Relaxed structures: Pm-3m SmRh(110) on Fm-3m Cu(100)

3 cells of SmRh(110) on 8 of Cu(100), with [1-10] along [011]; the film is strained by +2.9% and −3.0% in the plane and −0.1% along its normal. The learned potential PET-MAD placed the film on the substrate, for up to three pairs of terminations. DFT then relaxed up to 6 Å on each side of the interface, with the rest of the substrate held and the rest of the film rigid, and the same atoms of each slab alone.

The interface (56 Cu, 15 Rh and 15 Sm atoms), relaxed in r2SCAN+rVV10:
86
Lattice="5.0479 0 0 0 10.0957 0 0 0 35.84" pbc="T T F"
Cu 0 2.523 6.824
Cu 2.524 2.523 6.824
Cu 0 5.047 6.824
Cu 2.524 5.047 6.824
Cu 0 7.571 6.824
Cu 2.524 7.571 6.824
Cu 0 10.095 6.824
Cu 2.524 10.095 6.824
Cu 1.261 1.261 8.542
Cu 3.785 1.261 8.542
Cu 1.261 3.784 8.542
Cu 3.785 3.784 8.542
Cu 1.261 6.308 8.542
Cu 3.785 6.308 8.542
Cu 1.261 8.832 8.542
Cu 3.785 8.832 8.542
Cu 0.001 0.001 10.32
Cu 2.525 0.001 10.32
Cu 0.001 2.525 10.32
Cu 2.525 2.525 10.32
Cu 0.001 5.049 10.32
Cu 2.525 5.049 10.32
Cu 0.001 7.573 10.32
Cu 2.525 7.573 10.32
Cu 1.262 1.262 12.074
Cu 3.786 1.262 12.074
Cu 1.262 3.786 12.074
Cu 3.786 3.786 12.074
Cu 1.262 6.31 12.074
Cu 3.786 6.31 12.074
Cu 1.262 8.834 12.074
Cu 3.786 8.834 12.074
Cu 0.01 2.512 13.841
Cu 2.513 2.512 13.841
Cu 0.011 5.05 13.827
Cu 2.513 5.05 13.827
Cu 0.01 7.585 13.844
Cu 2.514 7.585 13.844
Cu 0.007 10.095 13.855
Cu 2.516 10.095 13.855
Cu 3.786 3.783 15.544
Cu 3.785 1.252 15.619
Cu 1.262 3.793 15.63
Cu 1.262 6.305 15.633
Cu 3.786 6.317 15.551
Cu 3.785 8.844 15.63
Cu 1.261 1.261 15.674
Cu 1.261 8.837 15.682
Cu 2.535 0.009 17.45
Cu 5.034 0.009 17.449
Cu 2.56 2.577 17.37
Cu 5.01 2.577 17.369
Cu 2.593 5.045 17.352
Cu 4.979 5.045 17.351
Cu 2.554 7.519 17.382
Cu 5.017 7.518 17.381
Rh 3.785 3.532 19.511
Rh 3.785 6.674 19.542
Rh 3.784 0.067 19.712
Sm 1.259 1.728 19.73
Sm 1.26 5.111 19.745
Sm 1.258 8.485 19.73
Rh 1.258 0.06 22.104
Sm 3.782 1.759 22.098
Rh 1.258 3.425 22.122
Sm 3.782 5.104 22.102
Rh 1.257 6.789 22.12
Sm 3.781 8.457 22.099
Rh 3.781 0.059 24.55
Sm 1.257 1.742 24.55
Rh 3.781 3.425 24.55
Sm 1.257 5.107 24.55
Rh 3.781 6.79 24.55
Sm 1.257 8.473 24.55
Sm 3.782 1.742 26.9
Sm 3.782 5.107 26.9
Sm 3.782 8.472 26.9
Rh 1.254 0.058 26.979
Rh 1.254 3.423 26.979
Rh 1.254 6.788 26.979
Rh 3.779 0.058 29.084
Rh 3.779 3.424 29.084
Rh 3.779 6.789 29.084
Sm 1.258 1.741 29.276
Sm 1.258 5.106 29.276
Sm 1.258 8.471 29.276

The strained slab of Pm-3m SmRh(110) alone (15 Rh and 15 Sm atoms), relaxed in r2SCAN+rVV10:
30
Lattice="5.0479 0 0 0 10.0957 0 0 0 23.04" pbc="T T F"
Sm 1.254 1.748 6.584
Sm 1.254 5.113 6.584
Sm 1.254 8.479 6.584
Rh 3.776 0.065 6.846
Rh 3.776 3.431 6.846
Rh 3.776 6.796 6.846
Rh 1.254 0.065 8.96
Rh 1.254 3.431 8.96
Rh 1.254 6.796 8.96
Sm 3.778 1.748 9.079
Sm 3.778 5.113 9.079
Sm 3.778 8.478 9.079
Rh 3.777 0.066 11.521
Sm 1.254 1.748 11.521
Rh 3.777 3.431 11.521
Sm 1.254 5.113 11.521
Rh 3.777 6.796 11.521
Sm 1.254 8.479 11.521
Rh 1.25 0.064 13.949
Sm 3.778 1.748 13.87
Rh 1.25 3.429 13.949
Sm 3.778 5.113 13.87
Rh 1.25 6.794 13.949
Sm 3.778 8.478 13.87
Rh 3.775 0.065 16.054
Rh 3.775 3.43 16.054
Rh 3.775 6.795 16.054
Sm 1.255 1.747 16.247
Sm 1.255 5.112 16.247
Sm 1.255 8.477 16.247
